Relaxed surfaces of Ag6SnF12 (R-3)

Miller indices refer to the conventional cell with roughly a = 10.0 Å, c = 9.6 Å. A slab's termination, or an adsorbate's site, needn't be the most stable one. Unless it was free, the lattice is the bulk crystal's, which may come from another functional.

A (3-2-12) slab (24 Ag, 48 F and 4 Sn atoms, net moment 3.8 μB), relaxed in r2SCAN:
76
Lattice="8.7383 0 0 -1.4678 12.0186 0 0 0 25.4469" pbc="T T F"
F 3.201 6.489 7.337
F 0.4 4.408 7.545
F 1.754 9.064 7.762
F 3.025 11.855 7.796
F 4.942 2.677 8.034
F 4.598 8.825 8.195
Ag 4.162 4.634 8.363
Ag 1.351 2.858 8.597
Ag -0.62 5.903 8.582
Ag 5.92 1.041 8.74
Sn 2.985 7.86 8.714
Ag 1.428 11.069 8.834
F 1.919 0.952 9.448
F 1.436 6.869 9.488
F 5.6 11.484 9.506
Ag 6.352 9.457 9.628
F 7.546 2.244 9.753
F 7.243 7.462 9.755
F 4.075 6.658 9.878
F -0.2 10.263 9.899
F 6.24 4.708 9.987
F 3.005 3.704 10.21
F 2.744 9.105 10.267
F 4.397 0.126 10.604
F 0.18 4.492 10.627
Ag 0.254 0.28 10.943
Sn 7.263 3.577 11.229
Ag 0.396 8.416 11.231
Ag 3.339 1.774 11.511
Ag 2.237 5.231 11.46
Ag 4.063 10.598 11.543
Ag 5.747 6.986 11.558
F 5.691 2.59 11.863
F 8.393 2.44 12.397
F 5.973 11.552 12.426
F 6.995 4.922 12.648
F 1.29 6.725 12.626
F 3.999 5.924 12.699
F 4.705 8.913 12.748
F 7.414 8.111 12.821
F 1.709 9.915 12.799
F 1.779 0.378 13.049
F 2.731 3.284 13.021
F 4.481 0.228 13.584
Ag 6.833 1.044 13.936
Ag 4.641 4.239 13.904
Ag 2.957 7.851 13.889
Ag 6.467 9.605 13.987
Ag -0.43 6.421 14.215
Sn 1.441 11.26 14.218
Ag 1.179 2.538 14.504
F 5.775 2.693 14.843
F -0.214 10.344 14.82
F 5.96 5.731 15.18
F 5.699 11.133 15.236
F 0.166 4.573 15.548
F 2.464 10.129 15.46
F 4.629 8.179 15.569
F 2.625 0.574 15.694
F 1.461 7.375 15.692
Ag 2.352 5.38 15.819
F 3.104 3.353 15.941
F 8.253 1.866 15.999
F 7.268 7.968 15.959
Ag 7.276 3.768 16.613
Ag 4.252 1.777 16.707
Sn 5.719 6.977 16.733
Ag -1.385 11.979 16.85
Ag 0.586 8.934 16.864
Ag 4.542 10.203 17.084
F 4.106 6.012 17.252
F 5.229 0.141 17.413
F 5.679 2.982 17.651
F 6.95 5.773 17.684
F -0.434 10.428 17.902
F 5.503 8.348 18.11
